Relaxed structures from a DFT study of a C dangling bond (backed by three Si) near the interface of SiO2 on the polar faces of 4H-SiC

They can include metastable forms and reference structures, such as a clean host or a free molecule. Learned potentials proposed many of the starting structures, and made any amorphous part.

A reaction's end (C91H9O64Si120, net moment 1 μB), relaxed in r2SCAN:
284
Lattice="11.0972 0 0 -0.4268 11.089 0 -0.8096 0.6209 25.9901" pbc="T T T"
C 4.054 4.625 0.503
C 4.923 1.611 0.641
C 3.175 7.616 0.629
C 10.84 0.115 0.745
C 1.871 2.374 0.736
C 9.953 3.043 0.693
C 6.159 6.848 0.714
C 8.269 9.017 0.708
C 7.942 0.966 0.802
C 0.998 5.314 0.755
C 9.197 6.056 0.802
C 0.181 8.284 0.798
C 5.303 9.796 0.803
C 2.308 10.556 0.752
C 7.01 3.867 0.923
Si 3.612 2.887 1.226
Si 2.762 5.851 1.201
Si 0.567 3.57 1.327
Si 5.722 5.122 1.297
Si 7.863 7.305 1.349
Si 4.877 8.07 1.346
Si 1.893 8.811 1.337
Si 7.028 10.288 1.328
Si 1.443 0.656 1.367
Si 6.588 2.13 1.358
Si 8.743 4.306 1.362
Si -0.222 6.583 1.445
Si 9.98 9.502 1.366
Si 4.025 11.022 1.363
Si 9.619 1.37 1.466
C 2.758 5.838 3.142
C 3.614 2.887 3.154
C 0.606 3.601 3.228
C 5.722 5.102 3.207
C 7.878 7.305 3.234
C 4.877 8.059 3.228
C 1.904 8.797 3.229
C 7.028 10.285 3.227
C 4.03 11.024 3.243
C 1.463 0.662 3.251
C 9.604 1.387 3.317
C 6.585 2.132 3.252
C 8.734 4.347 3.257
C -0.222 6.568 3.295
C 9.998 9.516 3.253
Si 5.304 3.374 3.844
Si 2.33 4.115 3.807
Si 4.447 6.333 3.84
Si 6.165 0.41 3.874
Si 3.178 1.168 3.852
Si 0.204 1.892 3.909
Si 8.299 2.622 3.884
Si 10.443 4.835 3.883
Si 7.439 5.581 3.852
Si 1.496 7.066 3.855
Si 9.581 7.799 3.889
Si 6.592 8.551 3.853
Si 3.604 9.295 3.868
Si 0.616 10.021 3.875
Si 8.728 10.749 3.896
C 5.309 3.372 5.747
C 2.338 4.116 5.726
C 7.442 5.586 5.747
C 4.454 6.335 5.74
C 6.589 8.552 5.749
C 6.166 0.406 5.764
C 3.182 1.165 5.758
C 0.2 1.892 5.789
C 8.295 2.624 5.769
C 10.442 4.842 5.767
C 1.492 7.067 5.751
C 9.583 7.802 5.773
C 3.606 9.295 5.764
C 0.621 10.023 5.773
C 8.725 10.75 5.78
Si 1.479 0.663 6.401
Si 9.579 1.39 6.386
Si 6.584 2.13 6.38
Si 3.609 2.885 6.385
Si 0.637 3.621 6.38
Si 8.727 4.352 6.373
Si 5.73 5.102 6.366
Si 2.76 5.835 6.383
Si -0.218 6.572 6.372
Si 7.865 7.317 6.37
Si 4.884 8.059 6.381
Si 1.906 8.792 6.393
Si 10.01 9.526 6.401
Si 7.016 10.269 6.4
Si 4.034 11.018 6.395
C 7.863 7.326 8.247
C 1.478 0.666 8.294
C 9.578 1.388 8.261
C 6.582 2.123 8.265
C 3.612 2.882 8.287
C 0.644 3.624 8.261
C 8.732 4.353 8.254
C 5.728 5.106 8.251
C 2.758 5.836 8.284
C -0.213 6.577 8.251
C 4.886 8.059 8.275
C 1.906 8.793 8.284
C 10.011 9.531 8.287
C 7.016 10.275 8.293
C 4.033 11.016 8.292
Si 6.994 3.854 8.845
Si 9.163 6.109 8.836
Si 7.875 0.914 8.921
Si 4.883 1.649 8.943
Si 1.909 2.397 8.928
Si 10.039 3.103 8.856
Si 4.034 4.604 8.922
Si 1.052 5.342 8.916
Si 6.165 6.827 8.897
Si 3.188 7.561 8.922
Si 0.197 8.297 8.908
Si 8.297 9.041 8.911
Si 5.309 9.78 8.928
Si 2.33 10.519 8.921
Si -0.664 11.263 8.913
C 10.052 3.093 10.72
C 6.986 3.846 10.698
C 9.163 6.117 10.687
C 7.879 0.92 10.834
C 1.908 2.408 10.836
C 4.039 4.608 10.832
C 1.052 5.341 10.828
C 6.167 6.827 10.796
C 3.193 7.566 10.83
C 0.194 8.293 10.801
C 8.297 9.042 10.808
C 5.311 9.782 10.834
C 2.327 10.522 10.811
C -0.667 11.272 10.807
C 4.881 1.649 10.874
Si 8.733 4.352 11.116
Si 1.473 0.673 11.418
Si 5.772 5.09 11.402
Si -0.257 6.559 11.41
Si 7.883 7.297 11.402
Si 1.897 8.797 11.429
Si 10.014 9.541 11.409
Si 9.587 1.423 11.462
Si 6.607 2.162 11.461
Si 3.602 2.9 11.506
Si 0.605 3.62 11.465
Si 2.765 5.842 11.465
Si 4.902 8.058 11.473
Si 7.021 10.277 11.452
Si 4.023 10.996 11.486
C 8.74 4.338 12.842
C 1.478 0.677 13.276
C 5.816 5.079 13.285
C -0.284 6.533 13.315
C 7.902 7.27 13.302
C 1.88 8.796 13.306
C 10.018 9.557 13.281
C 7.022 10.278 13.343
C 9.585 1.451 13.443
C 6.621 2.175 13.397
C 0.567 3.626 13.42
C 2.785 5.859 13.373
C 4.92 8.054 13.418
C 4.022 10.98 13.409
C 3.585 2.921 13.47
Si 7.638 5.437 13.816
Si 8.357 2.877 13.898
Si 10.197 4.792 13.868
Si 4.556 6.298 13.938
Si 1.422 7.073 13.911
Si 9.597 7.815 13.868
Si 0.62 10.045 13.899
Si 8.731 10.777 13.947
Si 6.17 0.427 13.977
Si 3.166 1.148 13.968
Si 0.226 1.875 14.001
Si 5.349 3.411 13.976
Si 6.662 8.526 13.98
Si 3.559 9.217 14.041
Si 2.25 4.194 14.052
C 8.721 4.405 15.167
H 1.262 7.148 15.358
O 9.537 7.949 15.501
O 0.675 10.218 15.546
O 6.058 0.432 15.595
O 2.964 1.035 15.601
O 5.509 3.622 15.612
O 4.798 6.164 15.571
O 6.985 8.566 15.616
O 8.734 10.522 15.582
O 0.431 1.667 15.664
O 2.003 4.48 15.671
O 3.335 8.947 15.662
Si 1.537 0.556 16.225
Si 8.484 9.011 16.15
H 8.701 4.446 16.253
Si 5.189 4.912 16.537
H 10.398 1.755 17.102
Si 2.402 5.137 17.105
O 2.449 6.753 17.105
Si 3.084 8.25 17.119
Si 6.221 0.754 17.154
O 7.444 1.796 17.32
O 3.882 4.574 17.43
O 6.279 5.272 17.674
O 8.744 8.961 17.721
O 1.662 0.435 17.824
O 4.884 1.463 17.754
O 4.544 8.185 17.8
O 6.078 10.416 17.886
O 10.011 1.533 17.961
O 2.091 9.114 18.065
O 1.491 4.588 18.324
Si 8.602 2.153 18.393
O 8.721 3.775 18.548
O 8.923 6.486 18.723
Si 5.572 9.078 18.654
Si 1.466 10.335 18.925
Si 8.383 7.999 18.963
Si 4.539 2.218 19.148
O 6.771 8.083 19.083
O 2.974 2.594 19.263
Si 5.875 5.038 19.267
O 5.467 3.488 19.443
Si 8.697 5.08 19.508
Si 1.875 3.706 19.644
O 0.033 10.037 19.594
H 4.837 5.948 19.738
O 8.144 1.435 19.774
O 4.831 9.566 19.993
O 0.513 3.015 20.188
O 7.217 5.211 20.171
O 2.473 10.672 20.172
O 4.941 1.169 20.304
O 9.053 8.597 20.294
O 9.796 4.896 20.671
Si 4.022 10.771 20.673
Si -0.991 9.712 20.8
O 2.464 4.648 20.855
Si 8.668 1.164 21.274
Si -0.513 3.622 21.304
O 9.27 11.001 21.313
O 9.496 2.501 21.697
O 1.101 6.709 21.721
O -0.143 9.072 22.02
O 7.336 0.898 22.195
Si 1.69 5.256 22.154
O 4.463 10.677 22.233
O 0.455 4.226 22.475
Si 0.271 7.686 22.716
H 7.231 4.149 23.079
Si 5.614 11.475 23.053
O 10.039 6.9 23.209
O 2.584 5.504 23.482
H 6.384 2.891 23.733
O 5.276 1.613 23.806
O 7.177 3.478 23.77
O 9.208 4.5 24.043
O 1.228 7.948 23.99
O 9.642 2 24.239
O 4.137 3.686 24.231
O 2.641 1.565 24.336
O 5.111 5.968 24.334
O 3.979 8.187 24.279
O 6.714 8.206 24.306
O 8.7 10.354 24.331
O 6.122 10.585 24.279
O -0.018 11.281 24.328
O 2.41 10.132 24.357
Si 9.744 5.944 24.476
Si 3.696 5.167 24.617
Si 4.073 2.188 24.758
Si 5.347 7.494 24.843
Si 2.485 8.572 24.773
Si 7.314 9.655 24.846
Si 8.629 3.141 24.87
Si 1.483 11.32 24.901
Si 9.589 11.647 24.867
O 0.058 5.821 25.296
O 8.609 6.732 25.349
O 7.465 1.901 25.414
H 0.987 2.992 25.629
H -0.65 8.854 25.693
H 4.486 10.427 25.7

A reaction's end (C91H9O64Si120, net moment 1 μB), relaxed in HSE06:
284
Lattice="11.0972 0 0 -0.4268 11.089 0 -0.8096 0.6209 25.9901" pbc="T T T"
C 4.05 4.632 0.517
C 3.165 7.629 0.638
C 7.954 1.053 0.741
C 4.925 1.632 0.663
C 0.971 5.307 0.74
C 6.148 6.87 0.718
C 8.268 9.032 0.715
C 10.844 0.117 0.778
C 1.88 2.384 0.773
C 10.005 3.054 0.789
C 9.186 6.077 0.809
C 0.179 8.294 0.818
C 5.299 9.821 0.794
C 2.31 10.565 0.773
C 7.014 3.897 0.941
Si 3.62 2.897 1.25
Si 2.747 5.858 1.188
Si 5.716 5.145 1.304
Si 4.87 8.092 1.346
Si 7.029 10.329 1.279
Si 1.451 0.665 1.393
Si 6.585 2.162 1.367
Si 0.599 3.582 1.391
Si 8.747 4.327 1.388
Si 7.851 7.324 1.359
Si 1.89 8.823 1.355
Si 9.976 9.504 1.388
Si 4.026 11.043 1.376
Si 9.626 1.371 1.502
Si -0.227 6.59 1.451
C 2.748 5.847 3.135
C 3.616 2.9 3.172
C 5.718 5.118 3.212
C 7.872 7.321 3.24
C 4.872 8.076 3.227
C 1.901 8.808 3.241
C 7.03 10.315 3.198
C 1.463 0.671 3.27
C 9.596 1.391 3.337
C 6.586 2.148 3.256
C 0.614 3.611 3.269
C 8.736 4.363 3.271
C -0.224 6.576 3.301
C 9.995 9.524 3.267
C 4.029 11.037 3.252
Si 2.337 4.128 3.827
Si 4.441 6.348 3.835
Si 6.588 8.574 3.84
Si 6.165 0.426 3.872
Si 3.18 1.181 3.865
Si 0.205 1.898 3.926
Si 8.294 2.636 3.893
Si 5.304 3.389 3.851
Si 10.445 4.848 3.9
Si 7.434 5.597 3.858
Si 1.494 7.076 3.859
Si 9.578 7.807 3.894
Si 3.601 9.31 3.874
Si 0.614 10.028 3.887
Si 8.721 10.754 3.903
C 5.309 3.383 5.749
C 2.34 4.127 5.736
C 7.439 5.597 5.748
C 4.449 6.347 5.735
C 6.587 8.567 5.738
C 6.166 0.416 5.761
C 3.181 1.175 5.764
C 0.197 1.899 5.798
C 8.293 2.634 5.773
C 10.441 4.851 5.775
C 1.491 7.075 5.752
C 9.581 7.809 5.774
C 3.604 9.306 5.765
C 0.618 10.031 5.779
C 8.72 10.757 5.782
Si 1.478 0.67 6.406
Si 9.575 1.397 6.387
Si 6.582 2.139 6.379
Si 3.609 2.895 6.39
Si 0.638 3.63 6.383
Si 8.725 4.363 6.374
Si 5.726 5.113 6.363
Si 2.759 5.846 6.386
Si -0.218 6.581 6.373
Si 7.861 7.329 6.364
Si 4.882 8.07 6.374
Si 1.904 8.8 6.393
Si 10.007 9.534 6.401
Si 7.012 10.279 6.399
Si 4.033 11.028 6.394
C 5.724 5.114 8.243
C -0.213 6.584 8.247
C 7.86 7.335 8.237
C 1.477 0.673 8.293
C 9.575 1.393 8.257
C 6.579 2.128 8.26
C 3.611 2.888 8.286
C 0.644 3.63 8.259
C 8.729 4.359 8.25
C 2.757 5.844 8.281
C 4.885 8.067 8.266
C 1.905 8.8 8.281
C 10.009 9.538 8.283
C 7.012 10.282 8.288
C 4.032 11.023 8.288
Si 10.039 3.107 8.849
Si 6.99 3.86 8.835
Si 9.161 6.117 8.824
Si 7.872 0.92 8.916
Si 4.881 1.654 8.94
Si 1.908 2.404 8.925
Si 4.032 4.61 8.917
Si 1.051 5.348 8.911
Si 6.162 6.834 8.888
Si 3.187 7.568 8.916
Si 0.196 8.303 8.901
Si 8.295 9.048 8.903
Si 5.307 9.787 8.922
Si 2.33 10.525 8.916
Si -0.666 11.269 8.908
C 10.052 3.094 10.707
C 6.982 3.849 10.683
C 9.161 6.122 10.67
C 7.877 0.924 10.823
C 1.907 2.411 10.828
C 4.037 4.611 10.821
C 1.051 5.343 10.818
C 6.165 6.832 10.782
C 3.192 7.569 10.819
C 0.193 8.296 10.789
C 8.294 9.046 10.795
C 5.308 9.786 10.823
C 2.326 10.526 10.802
C -0.67 11.276 10.797
C 4.878 1.652 10.866
Si 8.731 4.355 11.089
Si 1.47 0.677 11.406
Si 6.604 2.165 11.449
Si 5.771 5.094 11.385
Si -0.259 6.562 11.394
Si 7.881 7.3 11.384
Si 1.896 8.8 11.416
Si 10.012 9.544 11.393
Si 7.019 10.281 11.437
Si 9.586 1.427 11.453
Si 3.6 2.903 11.498
Si 0.602 3.623 11.456
Si 2.763 5.844 11.451
Si 4.9 8.062 11.46
Si 4.021 11 11.478
C 8.739 4.337 12.811
C 1.475 0.678 13.261
C 5.817 5.081 13.262
C -0.286 6.531 13.293
C 7.901 7.268 13.277
C 1.878 8.796 13.289
C 10.016 9.557 13.26
C 7.02 10.279 13.324
C 9.582 1.452 13.427
C 6.62 2.177 13.378
C 0.563 3.626 13.408
C 2.783 5.859 13.354
C 4.919 8.055 13.398
C 4.019 10.98 13.399
C 3.581 2.922 13.457
Si 10.192 4.792 13.841
Si 7.638 5.436 13.786
Si 9.596 7.813 13.84
Si 8.355 2.881 13.87
Si 4.555 6.298 13.913
Si 1.42 7.071 13.89
Si 0.618 10.046 13.88
Si 8.729 10.774 13.926
Si 6.169 0.428 13.961
Si 3.16 1.147 13.957
Si 0.224 1.873 13.99
Si 5.348 3.415 13.954
Si 2.246 4.196 14.039
Si 6.664 8.525 13.954
Si 3.556 9.214 14.028
C 8.718 4.406 15.127
H 1.26 7.141 15.337
O 4.794 6.164 15.54
O 9.54 7.941 15.469
O 0.671 10.213 15.523
O 6.066 0.437 15.577
O 2.951 1.029 15.585
O 0.426 1.655 15.65
O 5.512 3.63 15.584
O 6.993 8.558 15.584
O 3.331 8.936 15.644
O 8.735 10.508 15.555
O 1.994 4.482 15.655
Si 8.488 8.998 16.119
Si 1.529 0.543 16.213
H 8.701 4.446 16.212
Si 5.186 4.917 16.506
Si 6.218 0.737 17.141
H 10.39 1.758 17.089
Si 2.402 5.136 17.09
O 2.441 6.75 17.081
Si 3.083 8.242 17.103
O 7.445 1.764 17.325
O 3.884 4.578 17.397
O 6.275 5.285 17.636
O 4.88 1.44 17.738
O 8.751 8.936 17.686
O 4.539 8.175 17.786
O 1.227 11.492 17.812
O 10.012 1.54 17.949
O 6.07 10.394 17.856
O 2.092 9.098 18.052
O 1.515 4.591 18.327
Si 8.6 2.146 18.387
O 8.705 3.771 18.502
Si 5.577 9.06 18.635
O 8.947 6.47 18.703
Si 8.391 7.979 18.931
Si 1.483 10.316 18.925
O 6.781 8.065 19.044
Si 4.554 2.205 19.133
Si 5.871 5.027 19.222
O 2.997 2.604 19.269
O 5.491 3.473 19.372
Si 8.695 5.062 19.474
Si 1.891 3.707 19.647
O 0.073 10.002 19.632
H 4.823 5.918 19.709
O 8.169 1.456 19.784
O 4.856 9.547 19.979
O 7.213 5.228 20.119
O 0.532 3.009 20.179
O 2.51 10.656 20.151
O 4.961 1.155 20.279
O 9.06 8.577 20.257
O 9.768 4.831 20.65
Si 4.059 10.759 20.664
Si -0.993 9.679 20.8
O 2.447 4.644 20.878
Si 8.674 1.143 21.281
Si -0.513 3.581 21.289
O 9.266 10.967 21.288
O 9.558 2.432 21.732
O 1.078 6.684 21.767
H 6.884 4.42 22.041
O -0.211 9.009 22.051
O 7.368 0.838 22.199
Si 1.664 5.228 22.178
O 4.515 10.665 22.214
O 0.418 4.206 22.48
O 6.632 3.649 22.554
Si 0.22 7.636 22.755
H 5.847 3.904 23.043
Si 5.625 11.507 23.062
O 9.996 6.803 23.22
O 2.546 5.461 23.516
O 5.194 1.517 23.855
O 1.168 7.925 24.039
O 8.88 4.49 24.135
O 9.707 2.027 24.337
O 4.165 3.694 24.251
O 5.077 5.99 24.344
O 3.939 8.19 24.288
O 6.679 8.236 24.309
O 6.159 10.639 24.308
O 2.612 1.605 24.394
O 2.377 10.131 24.357
O 8.711 10.37 24.363
O -0.01 11.272 24.351
Si 9.622 5.899 24.497
Si 3.684 5.163 24.634
Si 4.08 2.191 24.771
Si 5.316 7.516 24.844
Si 2.445 8.576 24.78
Si 7.314 9.669 24.85
Si 1.489 11.336 24.922
Si 9.617 11.636 24.906
Si 8.755 3.14 25.046
O -0.069 5.693 25.315
O 7.395 2.18 25.359
O 8.589 6.797 25.375
H 0.991 3.011 25.669
H -0.651 8.868 25.714
H 4.46 10.453 25.692

A reaction's end (C91H9O64Si120, net moment 1 μB), relaxed in HSE06:
284
Lattice="11.0972 0 0 -0.4268 11.089 0 -0.8096 0.6209 25.9901" pbc="T T T"
C 4.039 4.62 0.508
C 9.93 3.042 0.648
C 3.163 7.604 0.637
C 4.928 1.618 0.66
C 6.152 6.836 0.723
C 8.259 9.009 0.728
C 10.851 0.093 0.781
C 7.85 0.848 0.829
C 1.867 2.361 0.751
C 7.051 3.85 0.797
C 0.987 5.315 0.752
C 9.198 6.053 0.813
C 0.178 8.277 0.82
C 5.292 9.772 0.833
C 2.313 10.551 0.783
Si 3.606 2.88 1.239
Si 2.751 5.841 1.214
Si 0.557 3.563 1.315
Si 5.725 5.101 1.285
Si 1.45 0.644 1.394
Si 9.649 1.376 1.415
Si 6.575 2.145 1.4
Si 8.756 4.307 1.405
Si 7.86 7.291 1.359
Si 4.861 8.045 1.361
Si 1.89 8.805 1.353
Si 9.974 9.487 1.389
Si 6.999 10.195 1.427
Si 4.028 11.019 1.379
Si -0.224 6.577 1.467
C 2.754 5.821 3.148
C 3.61 2.873 3.163
C 0.596 3.588 3.221
C 5.733 5.069 3.189
C 7.873 7.286 3.246
C 4.871 8.034 3.241
C 1.901 8.783 3.241
C 1.46 0.648 3.269
C 9.578 1.367 3.282
C 6.587 2.11 3.265
C 8.741 4.331 3.275
C -0.224 6.554 3.312
C 9.992 9.498 3.269
C 7.014 10.24 3.288
C 4.029 11.01 3.257
Si 2.323 4.098 3.809
Si 4.448 6.303 3.837
Si 6.158 0.389 3.896
Si 3.175 1.155 3.863
Si 0.194 1.877 3.897
Si 8.297 2.608 3.889
Si 5.3 3.355 3.85
Si 10.444 4.822 3.895
Si 7.44 5.561 3.857
Si 1.496 7.052 3.864
Si 9.575 7.782 3.902
Si 6.582 8.513 3.885
Si 3.601 9.278 3.878
Si 0.612 10.005 3.885
Si 8.722 10.727 3.904
C 5.306 3.357 5.746
C 2.332 4.1 5.723
C 7.438 5.569 5.748
C 4.452 6.314 5.735
C 6.162 0.392 5.775
C 3.178 1.151 5.762
C 0.188 1.878 5.777
C 8.293 2.607 5.769
C 10.441 4.828 5.771
C 1.492 7.054 5.754
C 9.578 7.787 5.78
C 6.583 8.528 5.767
C 3.604 9.28 5.769
C 0.617 10.008 5.777
C 8.722 10.738 5.782
Si 1.473 0.65 6.397
Si 9.574 1.376 6.386
Si 6.581 2.116 6.381
Si 3.604 2.872 6.384
Si 0.633 3.606 6.376
Si 8.726 4.337 6.372
Si 5.727 5.086 6.365
Si 2.757 5.818 6.381
Si -0.219 6.558 6.373
Si 7.862 7.298 6.376
Si 4.877 8.038 6.385
Si 1.903 8.778 6.394
Si 10.007 9.512 6.402
Si 7.012 10.252 6.403
Si 4.028 11.004 6.4
C 8.729 4.341 8.248
C 5.724 5.095 8.244
C -0.214 6.566 8.246
C 7.86 7.313 8.245
C 1.473 0.656 8.286
C 9.574 1.376 8.255
C 6.578 2.111 8.26
C 3.61 2.87 8.281
C 0.641 3.611 8.252
C 2.756 5.824 8.277
C 4.881 8.046 8.272
C 1.903 8.782 8.281
C 10.008 9.519 8.283
C 7.012 10.262 8.29
C 4.029 11.005 8.29
Si 10.038 3.09 8.847
Si 6.99 3.842 8.836
Si 9.162 6.098 8.827
Si 7.872 0.903 8.915
Si 4.879 1.638 8.938
Si 1.906 2.386 8.92
Si 4.031 4.593 8.915
Si 1.05 5.33 8.908
Si 6.161 6.815 8.892
Si 3.183 7.55 8.917
Si 0.194 8.285 8.902
Si 8.294 9.029 8.906
Si 5.305 9.768 8.923
Si 2.326 10.509 8.915
Si -0.668 11.252 8.906
C 10.051 3.082 10.704
C 6.982 3.837 10.683
C 9.162 6.109 10.672
C 7.876 0.912 10.822
C 1.906 2.4 10.822
C 4.037 4.6 10.817
C 1.05 5.332 10.814
C 6.164 6.82 10.784
C 3.19 7.557 10.818
C 0.192 8.284 10.789
C 8.293 9.034 10.797
C 5.307 9.774 10.822
C 2.325 10.514 10.8
C -0.671 11.264 10.794
C 4.878 1.641 10.863
Si 8.731 4.343 11.089
Si 1.469 0.666 11.4
Si 9.585 1.416 11.449
Si 6.604 2.155 11.448
Si 5.77 5.083 11.385
Si 2.762 5.834 11.448
Si -0.259 6.55 11.396
Si 7.881 7.288 11.387
Si 1.894 8.79 11.416
Si 10.012 9.532 11.393
Si 7.018 10.27 11.437
Si 3.599 2.894 11.493
Si 0.602 3.612 11.45
Si 4.899 8.051 11.46
Si 4.021 10.989 11.475
C 8.738 4.331 12.811
C 1.474 0.673 13.254
C 5.817 5.076 13.261
C 2.784 5.854 13.347
C -0.286 6.525 13.295
C 7.9 7.261 13.281
C 1.877 8.791 13.289
C 10.016 9.551 13.26
C 7.018 10.274 13.323
C 9.581 1.446 13.42
C 6.619 2.173 13.377
C 3.581 2.919 13.449
C 0.562 3.621 13.398
C 4.918 8.051 13.397
C 4.021 10.976 13.395
Si 10.192 4.785 13.839
Si 7.637 5.428 13.787
Si 9.594 7.808 13.846
Si 3.162 1.145 13.944
Si 8.355 2.874 13.868
Si 4.554 6.294 13.911
Si 1.421 7.066 13.889
Si 0.618 10.043 13.877
Si 8.728 10.769 13.922
Si 6.17 0.426 13.963
Si 0.222 1.87 13.978
Si 5.347 3.411 13.954
Si 2.244 4.194 14.03
Si 6.663 8.521 13.956
Si 3.556 9.212 14.026
C 8.719 4.399 15.127
H 1.265 7.139 15.336
O 4.791 6.166 15.538
O 9.535 7.943 15.475
O 0.672 10.223 15.519
O 6.07 0.447 15.58
O 2.956 1.037 15.57
O 0.425 1.666 15.635
O 5.508 3.634 15.582
O 1.988 4.498 15.642
O 6.988 8.562 15.585
O 3.335 8.947 15.644
O 8.734 10.512 15.551
Si 8.482 9.005 16.121
Si 1.532 0.56 16.194
H 8.702 4.44 16.212
Si 5.179 4.92 16.508
Si 6.21 0.78 17.141
H 10.39 1.791 17.089
Si 2.394 5.155 17.075
O 2.45 6.769 17.078
Si 3.078 8.267 17.108
O 7.444 1.801 17.32
O 3.869 4.582 17.388
O 6.26 5.295 17.641
O 4.875 1.514 17.707
O 8.734 8.966 17.689
O 1.669 0.447 17.79
O 4.528 8.22 17.808
O 10.007 1.583 17.949
O 6.038 10.447 17.885
O 2.073 9.125 18.041
O 1.487 4.615 18.296
Si 8.597 2.197 18.382
O 8.704 3.819 18.499
O 8.926 6.517 18.716
Si 5.559 9.108 18.663
Si 8.38 8.025 18.948
Si 1.467 10.357 18.9
Si 4.53 2.256 19.11
O 6.771 8.125 19.074
Si 5.862 5.067 19.236
O 2.969 2.638 19.253
O 5.456 3.52 19.406
Si 8.679 5.106 19.485
Si 1.87 3.749 19.626
O 0.029 10.086 19.561
H 4.818 5.976 19.698
O 8.159 1.519 19.783
O 4.835 9.586 20.013
O 7.201 5.254 20.126
O 2.479 10.691 20.139
O 4.941 1.191 20.238
O 0.517 3.054 20.174
O 9.066 8.633 20.264
O 9.771 4.89 20.645
Si 4.022 10.812 20.656
O 2.446 4.718 20.822
Si -0.994 9.761 20.765
Si 8.666 1.209 21.278
Si -0.515 3.645 21.291
O 9.246 11.027 21.281
O 9.546 2.498 21.735
O 1.069 6.765 21.706
O -0.123 9.146 21.98
Si 1.668 5.314 22.12
O 7.337 0.932 22.188
O 4.446 10.779 22.217
O 0.457 4.271 22.444
Si 0.279 7.773 22.697
Si 5.614 11.541 23.057
O 10.038 7.049 23.243
O 2.544 5.574 23.462
H 7.605 2.991 23.814
O 5.296 1.595 23.919
O 9.272 4.623 23.955
O 1.247 8.021 23.961
O 4.019 3.7 24.209
O 6.123 10.556 24.215
O 5.049 5.987 24.336
O 3.98 8.206 24.291
O 6.715 8.203 24.346
O 2.634 1.579 24.383
O 9.788 2.038 24.355
O 2.461 10.162 24.411
O 8.707 10.367 24.367
O 0 11.223 24.373
Si 9.761 6.046 24.468
Si 3.614 5.179 24.603
Si 8.721 3.263 24.706
Si 4.082 2.21 24.764
H 6.156 4.863 24.807
Si 2.491 8.597 24.784
Si 5.333 7.518 24.855
Si 7.306 9.678 24.85
Si 1.5 11.327 24.931
Si 9.619 11.643 24.904
O 0.06 5.897 25.308
O 6.578 4.219 25.406
O 8.612 6.75 25.383
O 7.592 1.526 25.611
H 0.992 2.956 25.646
H -0.654 8.85 25.716
H 4.527 10.424 25.732
